Relaxed structures from a DFT study of these cases:
- tetrakis(dimethylamido)zirconium adsorbed on bare TiN(100)
- the reaction Zr(NMe2)4 → C8H23N4Zr* + H* (by C-H scission, on the surface's metal atoms; Zr(NMe2)4 = tetrakis(dimethylamido)zirconium) on bare TiN(100)
- the reaction Zr(NMe2)4 → Zr(NMe2)3* + NMe2* (Zr(NMe2)4 = tetrakis(dimethylamido)zirconium) on bare TiN(100)
- the reaction Zr(NMe2)4 → C8H23N4Zr* + H* (by C-H scission, with the H going to the surface's N; Zr(NMe2)4 = tetrakis(dimethylamido)zirconium) on bare TiN(100)

They can include metastable forms and reference structures, such as a clean host or a free molecule. Learned potentials proposed many of the starting structures, and made any amorphous part.

A slab (C8H24N56Ti52Zr), relaxed in r2SCAN+rVV10 with the first 52 atoms held:
141
Lattice="10.77 0 0 0 10.77 0 0 0 27.5" pbc="T T F"
N 0 0 6
Ti 2.071 0.414 6
N 4.142 0.828 6
Ti 6.214 1.243 6
N 8.285 1.657 6
Ti 10.356 2.071 6
N 1.657 2.485 6
Ti 3.728 2.9 6
N 5.799 3.314 6
Ti 7.87 3.728 6
N 9.942 4.142 6
Ti 1.243 4.557 6
N 3.314 4.971 6
Ti 5.385 5.385 6
N 7.456 5.799 6
Ti 9.527 6.214 6
N 0.828 6.628 6
Ti 2.9 7.042 6
N 4.971 7.456 6
Ti 7.042 7.87 6
N 9.113 8.285 6
Ti 0.414 8.699 6
N 2.485 9.113 6
Ti 4.557 9.527 6
N 6.628 9.942 6
Ti 8.699 10.356 6
Ti 0 0 8.112
N 2.071 0.414 8.112
Ti 4.142 0.828 8.112
N 6.214 1.243 8.112
Ti 8.285 1.657 8.112
N 10.356 2.071 8.112
Ti 1.657 2.485 8.112
N 3.728 2.9 8.112
Ti 5.799 3.314 8.112
N 7.87 3.728 8.112
Ti 9.942 4.142 8.112
N 1.243 4.557 8.112
Ti 3.314 4.971 8.112
N 5.385 5.385 8.112
Ti 7.456 5.799 8.112
N 9.527 6.214 8.112
Ti 0.828 6.628 8.112
N 2.9 7.042 8.112
Ti 4.971 7.456 8.112
N 7.042 7.87 8.112
Ti 9.113 8.285 8.112
N 0.414 8.699 8.112
Ti 2.485 9.113 8.112
N 4.557 9.527 8.112
Ti 6.628 9.942 8.112
N 8.699 10.356 8.112
Ti 2.047 0.405 10.234
N 4.139 0.826 10.237
Ti 6.227 1.217 10.218
N 8.288 1.645 10.246
Ti 10.358 2.033 10.215
N 1.657 2.483 10.232
Ti 3.73 2.902 10.215
N 5.801 3.312 10.231
Ti 7.869 3.726 10.221
N 9.942 4.141 10.229
Ti 1.247 4.556 10.217
N 3.315 4.974 10.234
Ti 5.385 5.396 10.221
N 7.454 5.806 10.231
Ti 9.52 6.245 10.225
N 0.827 6.634 10.232
Ti 2.893 7.046 10.224
N 4.974 7.462 10.241
N 9.111 8.285 10.243
N 2.485 9.114 10.243
Ti 4.584 9.532 10.235
Ti 7.056 7.903 10.256
Ti 0.386 8.721 10.251
N 6.635 9.944 10.266
N 10.764 10.764 10.266
Ti 8.704 10.325 10.372
Ti 4.126 0.84 12.221
Ti 8.277 1.711 12.234
Ti 1.666 2.502 12.22
Ti 5.786 3.317 12.218
Ti 9.949 4.145 12.206
Ti 3.319 4.97 12.23
Ti 7.442 5.763 12.225
Ti 0.855 6.609 12.225
Ti 4.965 7.453 12.232
Ti 2.493 9.113 12.23
N 6.203 1.264 12.326
N 10.357 2.09 12.322
N 9.539 6.164 12.313
Ti 9.127 8.198 12.346
Ti 0.026 0.037 12.403
N 2.083 0.429 12.385
N 3.73 2.906 12.389
N 7.871 3.722 12.406
N 1.247 4.553 12.393
N 5.379 5.385 12.392
N 2.903 7.042 12.395
N 7.026 7.848 12.381
N 0.438 8.686 12.383
N 4.539 9.533 12.388
Ti 6.585 9.976 12.403
N 8.699 10.344 12.527
H 10.734 6.294 14.603
N 10.652 0.276 14.659
H 8.542 5.753 14.654
H 7.246 6.97 14.673
N 9.21 7.753 14.651
N 6.604 10.245 14.663
H 5.185 1.053 14.847
H 6.864 1.575 14.849
H 0.357 2.347 14.847
H 0.539 7.969 14.765
Zr 8.788 9.846 14.806
H 9.41 1.991 14.858
H 5.933 8.254 14.924
H 1.413 9.608 14.919
C 8.239 6.737 15.052
C 10.528 7.278 15.066
C 6.198 0.774 15.188
C 10.386 1.608 15.192
H 4.712 9.485 15.211
H 1.895 0.491 15.261
C 5.777 9.247 15.346
C 1.067 10.545 15.357
H 8.175 6.628 16.143
H 10.593 7.124 16.151
H 6.18 0.768 16.284
H 10.401 1.605 16.289
H 5.992 9.208 16.424
H 0.871 10.381 16.427
N 8.769 9.866 16.924
H 8.288 1.159 16.972
H 9.208 7.865 17.404
C 8.475 0.319 17.645
C 8.996 8.815 17.889
H 7.583 0.211 18.285
H 9.305 0.614 18.309
H 8.119 8.665 18.541
H 9.844 9.045 18.556

A slab (C8H24N56Ti52Zr), relaxed in r2SCAN+rVV10 with the first 52 atoms held:
141
Lattice="10.77 0 0 0 10.77 0 0 0 27.5" pbc="T T F"
N 0 0 6
Ti 2.071 0.414 6
N 4.142 0.828 6
Ti 6.214 1.243 6
N 8.285 1.657 6
Ti 10.356 2.071 6
N 1.657 2.485 6
Ti 3.728 2.9 6
N 5.799 3.314 6
Ti 7.87 3.728 6
N 9.942 4.142 6
Ti 1.243 4.557 6
N 3.314 4.971 6
Ti 5.385 5.385 6
N 7.456 5.799 6
Ti 9.527 6.214 6
N 0.828 6.628 6
Ti 2.9 7.042 6
N 4.971 7.456 6
Ti 7.042 7.87 6
N 9.113 8.285 6
Ti 0.414 8.699 6
N 2.485 9.113 6
Ti 4.557 9.527 6
N 6.628 9.942 6
Ti 8.699 10.356 6
Ti 0 0 8.112
N 2.071 0.414 8.112
Ti 4.142 0.828 8.112
N 6.214 1.243 8.112
Ti 8.285 1.657 8.112
N 10.356 2.071 8.112
Ti 1.657 2.485 8.112
N 3.728 2.9 8.112
Ti 5.799 3.314 8.112
N 7.87 3.728 8.112
Ti 9.942 4.142 8.112
N 1.243 4.557 8.112
Ti 3.314 4.971 8.112
N 5.385 5.385 8.112
Ti 7.456 5.799 8.112
N 9.527 6.214 8.112
Ti 0.828 6.628 8.112
N 2.9 7.042 8.112
Ti 4.971 7.456 8.112
N 7.042 7.87 8.112
Ti 9.113 8.285 8.112
N 0.414 8.699 8.112
Ti 2.485 9.113 8.112
N 4.557 9.527 8.112
Ti 6.628 9.942 8.112
N 8.699 10.356 8.112
Ti 2.064 0.416 10.216
N 4.146 0.831 10.235
Ti 6.243 1.247 10.228
Ti 10.328 2.054 10.23
N 1.652 2.486 10.233
Ti 3.734 2.906 10.22
N 5.802 3.314 10.236
Ti 7.874 3.704 10.232
N 9.94 4.144 10.239
Ti 1.243 4.556 10.223
N 3.315 4.971 10.235
Ti 5.387 5.385 10.224
N 7.459 5.797 10.24
Ti 9.523 6.238 10.231
N 0.825 6.626 10.236
Ti 2.893 7.035 10.22
N 4.975 7.455 10.232
Ti 7.07 7.887 10.229
Ti 0.385 8.693 10.227
N 2.482 9.111 10.235
Ti 4.564 9.526 10.216
N 8.285 1.654 10.256
N 9.112 8.29 10.256
N 6.632 9.945 10.252
N 10.766 10.765 10.252
Ti 8.699 10.357 10.386
Ti 4.125 0.839 12.22
Ti 1.666 2.502 12.221
Ti 5.783 3.318 12.238
Ti 9.952 4.153 12.231
Ti 3.313 4.971 12.233
Ti 7.446 5.789 12.231
Ti 0.844 6.624 12.237
Ti 4.962 7.439 12.221
Ti 2.504 9.102 12.22
Ti 0.08 0.005 12.253
N 6.191 1.243 12.349
N 0.437 8.698 12.349
Ti 6.548 9.935 12.253
N 2.08 0.414 12.372
Ti 8.27 1.721 12.398
N 10.374 2.077 12.369
N 3.726 2.901 12.391
N 7.864 3.752 12.352
N 1.248 4.554 12.389
N 5.38 5.387 12.389
N 9.534 6.19 12.353
N 2.902 7.041 12.391
N 7.024 7.865 12.369
Ti 9.128 8.221 12.399
N 4.547 9.528 12.372
N 8.699 10.355 12.552
N 8.182 1.859 14.617
H 6.601 3.286 14.629
H 0.032 6.661 14.635
N 9.214 8.081 14.617
H 0.992 1.221 14.674
H 5.64 8.677 14.67
Zr 8.695 10.354 14.714
H 10.161 2.578 14.813
H 7.239 7.347 14.807
H 6.099 1.579 14.85
H 8.909 3.839 14.85
H 8.5 6.095 14.852
H 0.526 8.371 14.853
C 6.873 2.307 15.082
C 10.524 7.64 15.084
C 9.156 2.805 15.156
C 8.245 7.128 15.154
C 0.926 0.709 15.637
C 5.694 9.205 15.625
H 1.805 0.045 15.704
H 4.807 9.86 15.675
N 6.917 9.959 15.731
N 10.464 10.742 15.75
H 6.874 2.488 16.166
H 10.522 7.463 16.169
H 9.16 2.797 16.257
H 8.237 7.139 16.255
H 1.029 1.466 16.433
H 5.596 8.462 16.433
C 6.986 10.601 17.031
H 7.872 0.476 17.116
H 9.495 9.473 17.14
C 10.384 10.113 17.056
H 6.115 0.476 17.215
H 0.482 9.466 17.25
H 10.336 0.085 17.869
H 7.033 9.866 17.851

A slab (C8H24N56Ti52Zr), relaxed in r2SCAN+rVV10 with the first 52 atoms held:
141
Lattice="10.77 0 0 0 10.77 0 0 0 27.5" pbc="T T F"
N 0 0 6
Ti 2.071 0.414 6
N 4.142 0.828 6
Ti 6.214 1.243 6
N 8.285 1.657 6
Ti 10.356 2.071 6
N 1.657 2.485 6
Ti 3.728 2.9 6
N 5.799 3.314 6
Ti 7.87 3.728 6
N 9.942 4.142 6
Ti 1.243 4.557 6
N 3.314 4.971 6
Ti 5.385 5.385 6
N 7.456 5.799 6
Ti 9.527 6.214 6
N 0.828 6.628 6
Ti 2.9 7.042 6
N 4.971 7.456 6
Ti 7.042 7.87 6
N 9.113 8.285 6
Ti 0.414 8.699 6
N 2.485 9.113 6
Ti 4.557 9.527 6
N 6.628 9.942 6
Ti 8.699 10.356 6
Ti 0 0 8.112
N 2.071 0.414 8.112
Ti 4.142 0.828 8.112
N 6.214 1.243 8.112
Ti 8.285 1.657 8.112
N 10.356 2.071 8.112
Ti 1.657 2.485 8.112
N 3.728 2.9 8.112
Ti 5.799 3.314 8.112
N 7.87 3.728 8.112
Ti 9.942 4.142 8.112
N 1.243 4.557 8.112
Ti 3.314 4.971 8.112
N 5.385 5.385 8.112
Ti 7.456 5.799 8.112
N 9.527 6.214 8.112
Ti 0.828 6.628 8.112
N 2.9 7.042 8.112
Ti 4.971 7.456 8.112
N 7.042 7.87 8.112
Ti 9.113 8.285 8.112
N 0.414 8.699 8.112
Ti 2.485 9.113 8.112
N 4.557 9.527 8.112
Ti 6.628 9.942 8.112
N 8.699 10.356 8.112
Ti 2.046 0.405 10.237
N 4.139 0.826 10.236
Ti 6.228 1.218 10.217
N 8.288 1.644 10.247
Ti 10.357 2.034 10.214
N 1.656 2.482 10.233
Ti 3.731 2.901 10.216
N 5.8 3.312 10.23
Ti 7.87 3.725 10.22
N 9.942 4.141 10.229
Ti 1.246 4.555 10.218
N 3.315 4.974 10.234
Ti 5.384 5.397 10.22
N 7.454 5.806 10.232
Ti 9.523 6.244 10.223
N 0.828 6.634 10.23
Ti 2.894 7.047 10.223
N 4.975 7.462 10.241
N 9.112 8.285 10.244
Ti 0.385 8.722 10.249
N 2.484 9.115 10.244
Ti 4.584 9.531 10.236
Ti 7.057 7.903 10.257
N 6.634 9.944 10.266
N 10.762 10.766 10.269
Ti 8.702 10.326 10.383
Ti 4.13 0.841 12.222
Ti 8.276 1.713 12.236
Ti 1.667 2.501 12.22
Ti 5.787 3.319 12.215
Ti 9.95 4.146 12.207
Ti 3.319 4.97 12.23
Ti 7.441 5.765 12.223
Ti 0.858 6.609 12.225
Ti 4.964 7.452 12.233
Ti 2.489 9.115 12.229
N 6.205 1.264 12.32
N 10.358 2.092 12.325
N 9.539 6.164 12.314
Ti 9.136 8.191 12.346
Ti 0.009 0.037 12.411
N 2.08 0.428 12.382
N 3.73 2.905 12.389
N 7.87 3.724 12.405
N 1.248 4.553 12.392
N 5.38 5.385 12.391
N 2.904 7.043 12.395
N 7.027 7.846 12.387
N 0.438 8.688 12.377
N 4.539 9.534 12.382
Ti 6.594 9.971 12.399
N 8.693 10.344 12.542
H 0.087 6.419 14.526
N 9.252 7.791 14.61
N 10.589 0.32 14.702
H 4.957 0.891 14.716
H 7.324 6.922 14.68
N 6.549 10.248 14.713
H 6.572 1.597 14.803
H 9.044 1.778 14.85
H 8.667 5.773 14.81
H 0.569 8.114 14.804
Zr 8.741 9.874 14.809
H 10.66 2.45 14.857
H 6.033 8.208 14.949
H 1.842 0.826 15.039
C 10.583 7.366 15.034
H 4.678 9.325 15.038
C 5.971 0.749 15.135
C 8.319 6.777 15.101
H 1.508 9.872 15.078
C 10.074 1.588 15.208
C 5.732 9.189 15.317
C 1.102 0.078 15.357
H 10.613 7.139 16.107
H 5.854 0.807 16.224
H 8.239 6.798 16.197
H 10.044 1.595 16.306
H 1.023 0.125 16.45
H 5.798 9.181 16.413
N 8.709 9.874 16.934
H 10.666 9.069 16.952
H 6.855 10.713 17.474
C 9.875 9.374 17.636
C 7.762 10.323 17.926
H 9.628 8.504 18.267
H 10.304 10.137 18.307
H 8.185 0.349 18.561
H 7.469 9.506 18.608

A slab (C8H24N56Ti52Zr), relaxed in r2SCAN+rVV10 with the first 52 atoms held:
141
Lattice="10.77 0 0 0 10.77 0 0 0 27.5" pbc="T T F"
N 0 0 6
Ti 2.071 0.414 6
N 4.142 0.828 6
Ti 6.214 1.243 6
N 8.285 1.657 6
Ti 10.356 2.071 6
N 1.657 2.485 6
Ti 3.728 2.9 6
N 5.799 3.314 6
Ti 7.87 3.728 6
N 9.942 4.142 6
Ti 1.243 4.557 6
N 3.314 4.971 6
Ti 5.385 5.385 6
N 7.456 5.799 6
Ti 9.527 6.214 6
N 0.828 6.628 6
Ti 2.9 7.042 6
N 4.971 7.456 6
Ti 7.042 7.87 6
N 9.113 8.285 6
Ti 0.414 8.699 6
N 2.485 9.113 6
Ti 4.557 9.527 6
N 6.628 9.942 6
Ti 8.699 10.356 6
Ti 0 0 8.112
N 2.071 0.414 8.112
Ti 4.142 0.828 8.112
N 6.214 1.243 8.112
Ti 8.285 1.657 8.112
N 10.356 2.071 8.112
Ti 1.657 2.485 8.112
N 3.728 2.9 8.112
Ti 5.799 3.314 8.112
N 7.87 3.728 8.112
Ti 9.942 4.142 8.112
N 1.243 4.557 8.112
Ti 3.314 4.971 8.112
N 5.385 5.385 8.112
Ti 7.456 5.799 8.112
N 9.527 6.214 8.112
Ti 0.828 6.628 8.112
N 2.9 7.042 8.112
Ti 4.971 7.456 8.112
N 7.042 7.87 8.112
Ti 9.113 8.285 8.112
N 0.414 8.699 8.112
Ti 2.485 9.113 8.112
N 4.557 9.527 8.112
Ti 6.628 9.942 8.112
N 8.699 10.356 8.112
Ti 6.187 1.239 10.235
N 8.286 1.656 10.244
Ti 10.385 2.048 10.249
N 1.659 2.485 10.244
N 5.796 3.308 10.241
Ti 7.876 3.723 10.223
N 9.942 4.136 10.231
Ti 1.248 4.524 10.226
N 3.315 4.964 10.23
Ti 5.385 5.374 10.221
N 7.455 5.796 10.234
Ti 9.524 6.215 10.218
N 0.828 6.629 10.229
Ti 2.9 7.045 10.22
N 4.97 7.458 10.231
Ti 7.039 7.869 10.215
N 9.113 8.288 10.233
Ti 0.412 8.736 10.214
N 2.482 9.126 10.247
Ti 4.543 9.552 10.218
N 6.631 9.944 10.236
Ti 8.723 10.365 10.236
N 0.007 0.005 10.268
N 4.136 0.827 10.264
Ti 3.714 2.867 10.256
Ti 2.067 0.445 10.374
Ti 8.278 1.657 12.229
Ti 5.805 3.319 12.233
Ti 9.913 4.16 12.226
Ti 3.327 5.007 12.223
Ti 7.451 5.8 12.23
Ti 0.82 6.624 12.207
Ti 4.983 7.452 12.216
Ti 9.103 8.269 12.22
Ti 2.493 9.059 12.235
Ti 6.643 9.929 12.224
Ti 1.642 2.571 12.347
N 1.229 4.606 12.316
N 0.412 8.68 12.325
N 4.566 9.506 12.324
Ti 4.189 0.798 12.396
N 6.232 1.237 12.386
N 10.333 2.083 12.379
N 3.745 2.924 12.383
N 7.867 3.728 12.394
N 5.39 5.386 12.392
N 9.522 6.217 12.393
N 2.898 7.047 12.405
N 7.04 7.864 12.389
N 8.688 10.342 12.388
Ti 10.748 10.732 12.407
N 2.077 0.427 12.525
H 3.43 3.994 14.608
H 10.665 4.313 14.574
N 4.213 0.531 14.666
N 1.558 3.008 14.651
H 2.02 5.063 14.749
N 0.163 10.491 14.659
Zr 2.025 0.917 14.798
H 10.26 2.598 14.82
H 0.015 8.367 14.829
H 4.28 9.187 14.816
H 5.865 9.967 14.783
H 1.651 8.982 14.864
H 9.263 0.981 14.968
H 4.556 2.595 14.982
H 5.992 1.587 15.093
C 0.207 3.373 15.072
C 2.442 4.097 15.062
C 0.619 9.212 15.191
C 4.826 10.071 15.151
C 4.919 1.63 15.332
H 8.972 10.057 15.314
C 9.722 0.086 15.392
H 0.147 3.577 16.148
H 2.576 4.134 16.151
H 4.885 10.063 16.246
H 0.605 9.21 16.288
H 4.802 1.588 16.424
H 9.93 0.267 16.457
N 2.077 0.908 16.917
H 2.799 9.689 16.931
H 1.431 2.845 17.423
C 2.542 10.498 17.618
C 1.764 1.923 17.895
H 3.439 10.708 18.224
H 1.78 10.104 18.311
H 2.64 2.17 18.519
H 0.971 1.599 18.589

A slab (C8H24N56Ti52Zr), relaxed in r2SCAN+rVV10 with the first 52 atoms held:
141
Lattice="10.77 0 0 0 10.77 0 0 0 27.5" pbc="T T F"
N 0 0 6
Ti 2.071 0.414 6
N 4.142 0.828 6
Ti 6.214 1.243 6
N 8.285 1.657 6
Ti 10.356 2.071 6
N 1.657 2.485 6
Ti 3.728 2.9 6
N 5.799 3.314 6
Ti 7.87 3.728 6
N 9.942 4.142 6
Ti 1.243 4.557 6
N 3.314 4.971 6
Ti 5.385 5.385 6
N 7.456 5.799 6
Ti 9.527 6.214 6
N 0.828 6.628 6
Ti 2.9 7.042 6
N 4.971 7.456 6
Ti 7.042 7.87 6
N 9.113 8.285 6
Ti 0.414 8.699 6
N 2.485 9.113 6
Ti 4.557 9.527 6
N 6.628 9.942 6
Ti 8.699 10.356 6
Ti 0 0 8.112
N 2.071 0.414 8.112
Ti 4.142 0.828 8.112
N 6.214 1.243 8.112
Ti 8.285 1.657 8.112
N 10.356 2.071 8.112
Ti 1.657 2.485 8.112
N 3.728 2.9 8.112
Ti 5.799 3.314 8.112
N 7.87 3.728 8.112
Ti 9.942 4.142 8.112
N 1.243 4.557 8.112
Ti 3.314 4.971 8.112
N 5.385 5.385 8.112
Ti 7.456 5.799 8.112
N 9.527 6.214 8.112
Ti 0.828 6.628 8.112
N 2.9 7.042 8.112
Ti 4.971 7.456 8.112
N 7.042 7.87 8.112
Ti 9.113 8.285 8.112
N 0.414 8.699 8.112
Ti 2.485 9.113 8.112
N 4.557 9.527 8.112
Ti 6.628 9.942 8.112
N 8.699 10.356 8.112
N 0.009 0 10.246
Ti 2.08 0.416 10.234
Ti 6.192 1.232 10.214
Ti 10.362 2.039 10.218
N 1.656 2.485 10.231
Ti 3.733 2.863 10.225
N 5.796 3.313 10.234
Ti 7.868 3.722 10.215
N 9.942 4.142 10.234
Ti 1.245 4.554 10.218
N 3.311 4.965 10.236
Ti 5.374 5.384 10.216
N 7.451 5.799 10.231
Ti 9.523 6.241 10.228
N 0.826 6.635 10.235
Ti 2.893 7.051 10.223
N 4.967 7.467 10.24
Ti 7.052 7.884 10.231
N 2.478 9.115 10.24
Ti 4.546 9.566 10.223
N 4.14 0.829 10.259
N 8.283 1.648 10.262
N 9.109 8.286 10.251
Ti 0.388 8.722 10.251
N 6.634 9.945 10.266
Ti 8.716 10.344 10.384
Ti 1.657 2.502 12.221
Ti 5.781 3.314 12.224
Ti 9.947 4.152 12.217
Ti 3.309 4.986 12.225
Ti 7.432 5.774 12.217
Ti 0.843 6.616 12.224
Ti 4.964 7.44 12.223
Ti 2.495 9.113 12.23
N 2.083 0.426 12.316
N 6.213 1.264 12.335
Ti 8.264 1.733 12.259
N 10.353 2.096 12.344
Ti 6.567 9.955 12.272
Ti 0.039 0.033 12.369
N 3.723 2.908 12.368
N 7.86 3.731 12.398
N 1.241 4.559 12.392
N 5.373 5.386 12.391
N 9.525 6.179 12.361
N 2.897 7.043 12.396
N 7.017 7.855 12.363
Ti 9.096 8.187 12.356
N 0.42 8.684 12.38
N 4.553 9.532 12.387
N 8.706 10.351 12.475
Ti 4.13 0.851 12.607
N 0.17 0.137 14.581
N 4.175 0.895 14.585
Zr 8.869 10.238 14.609
N 9.031 8.084 14.696
H 1.118 9.027 14.741
H 1.335 1.888 14.82
H 10.346 2.153 14.846
H 3.502 2.872 14.817
H 0.202 7.282 14.806
H 7.212 6.977 14.926
H 4.749 9.665 14.856
H 2.186 10.437 14.94
C 0.369 1.47 15.15
H 9.677 6.109 15.066
H 7.026 8.696 15.091
C 1.191 10.029 15.162
H 7.307 2.475 15.329
C 9.988 7.145 15.258
C 7.728 7.866 15.32
C 3.938 2.062 15.403
C 4.686 10.599 15.419
H 5.691 0.059 15.812
H 4.867 2.442 15.858
N 8.155 0.724 16.071
H 0.402 1.432 16.248
H 3.255 1.834 16.24
C 7.628 2.045 16.282
H 10.097 7.272 16.346
H 1.093 9.957 16.257
H 4.033 10.425 16.293
H 7.806 7.769 16.412
H 8.383 2.715 16.724
H 6.761 2.04 16.961
H 9.04 9.872 17.099
C 8.523 0.063 17.304
H 9.222 0.659 17.91
H 7.655 10.581 17.933

A slab (C8H24N56Ti52Zr), relaxed in r2SCAN+rVV10 with the first 52 atoms held:
141
Lattice="10.77 0 0 0 10.77 0 0 0 27.5" pbc="T T F"
N 0 0 6
Ti 2.071 0.414 6
N 4.142 0.828 6
Ti 6.214 1.243 6
N 8.285 1.657 6
Ti 10.356 2.071 6
N 1.657 2.485 6
Ti 3.728 2.9 6
N 5.799 3.314 6
Ti 7.87 3.728 6
N 9.942 4.142 6
Ti 1.243 4.557 6
N 3.314 4.971 6
Ti 5.385 5.385 6
N 7.456 5.799 6
Ti 9.527 6.214 6
N 0.828 6.628 6
Ti 2.9 7.042 6
N 4.971 7.456 6
Ti 7.042 7.87 6
N 9.113 8.285 6
Ti 0.414 8.699 6
N 2.485 9.113 6
Ti 4.557 9.527 6
N 6.628 9.942 6
Ti 8.699 10.356 6
Ti 0 0 8.112
N 2.071 0.414 8.112
Ti 4.142 0.828 8.112
N 6.214 1.243 8.112
Ti 8.285 1.657 8.112
N 10.356 2.071 8.112
Ti 1.657 2.485 8.112
N 3.728 2.9 8.112
Ti 5.799 3.314 8.112
N 7.87 3.728 8.112
Ti 9.942 4.142 8.112
N 1.243 4.557 8.112
Ti 3.314 4.971 8.112
N 5.385 5.385 8.112
Ti 7.456 5.799 8.112
N 9.527 6.214 8.112
Ti 0.828 6.628 8.112
N 2.9 7.042 8.112
Ti 4.971 7.456 8.112
N 7.042 7.87 8.112
Ti 9.113 8.285 8.112
N 0.414 8.699 8.112
Ti 2.485 9.113 8.112
N 4.557 9.527 8.112
Ti 6.628 9.942 8.112
N 8.699 10.356 8.112
N 10.765 0.004 10.23
Ti 2.057 0.416 10.214
N 4.143 0.832 10.232
Ti 6.237 1.265 10.227
Ti 10.323 2.085 10.245
N 1.651 2.483 10.235
Ti 3.74 2.909 10.228
N 9.94 4.14 10.248
Ti 1.217 4.549 10.225
N 3.313 4.972 10.233
Ti 5.416 5.388 10.207
Ti 9.512 6.184 10.214
N 0.821 6.626 10.227
Ti 2.903 7.042 10.224
N 4.973 7.458 10.228
Ti 7.048 7.837 10.235
N 9.111 8.284 10.233
Ti 0.409 8.696 10.217
N 2.48 9.116 10.231
Ti 4.554 9.529 10.215
N 6.629 9.94 10.228
Ti 8.697 10.383 10.213
N 8.283 1.663 10.254
N 5.811 3.319 10.26
N 7.463 5.788 10.287
Ti 7.888 3.73 10.361
Ti 4.124 0.802 12.22
Ti 1.672 2.461 12.227
Ti 3.22 4.963 12.207
Ti 0.823 6.659 12.225
Ti 4.941 7.57 12.207
Ti 9.111 8.311 12.212
Ti 2.465 9.119 12.226
Ti 6.622 9.949 12.22
Ti 0.011 10.759 12.225
Ti 5.774 3.213 12.269
N 1.266 4.564 12.342
N 9.531 6.236 12.342
N 8.703 10.324 12.338
N 2.067 0.411 12.387
N 6.198 1.224 12.351
Ti 8.296 1.587 12.382
N 10.381 2.056 12.382
N 3.728 2.9 12.4
Ti 10.02 4.155 12.363
N 5.343 5.388 12.392
Ti 7.565 5.828 12.443
N 2.903 7.047 12.389
N 7.03 7.88 12.376
N 0.41 8.705 12.39
N 4.544 9.538 12.396
N 7.884 3.7 12.528
H 5.484 5.564 13.393
H 0.908 6.036 14.542
N 8.227 1.331 14.613
N 7.229 5.649 14.571
H 10.285 0.815 14.67
H 1.468 3.706 14.707
N 10.256 4.459 14.652
H 5.312 4.555 14.663
H 9.963 6.542 14.698
H 6.875 10.451 14.652
H 6.121 1.271 14.892
Zr 8.248 3.594 14.883
H 0.205 2.493 14.969
C 10.692 5.799 15.002
H 8.132 7.509 15.016
H 9.176 10.241 14.964
C 9.339 0.544 15.147
C 7.016 0.687 15.109
C 6.301 4.669 15.134
C 0.485 3.524 15.176
H 6.402 7.447 15.344
C 7.332 6.857 15.379
H 0.095 5.903 16.081
H 7.071 0.507 16.19
H 9.459 0.69 16.23
H 6.13 4.835 16.203
H 0.621 3.629 16.258
H 7.537 6.617 16.431
H 6.619 2.508 16.969
N 8.457 3.551 16.971
H 10.132 4.719 17.463
C 7.365 2.897 17.666
C 9.341 4.146 17.942
H 7.713 2.058 18.289
H 6.836 3.598 18.334
H 9.816 3.391 18.59
H 8.797 4.834 18.61
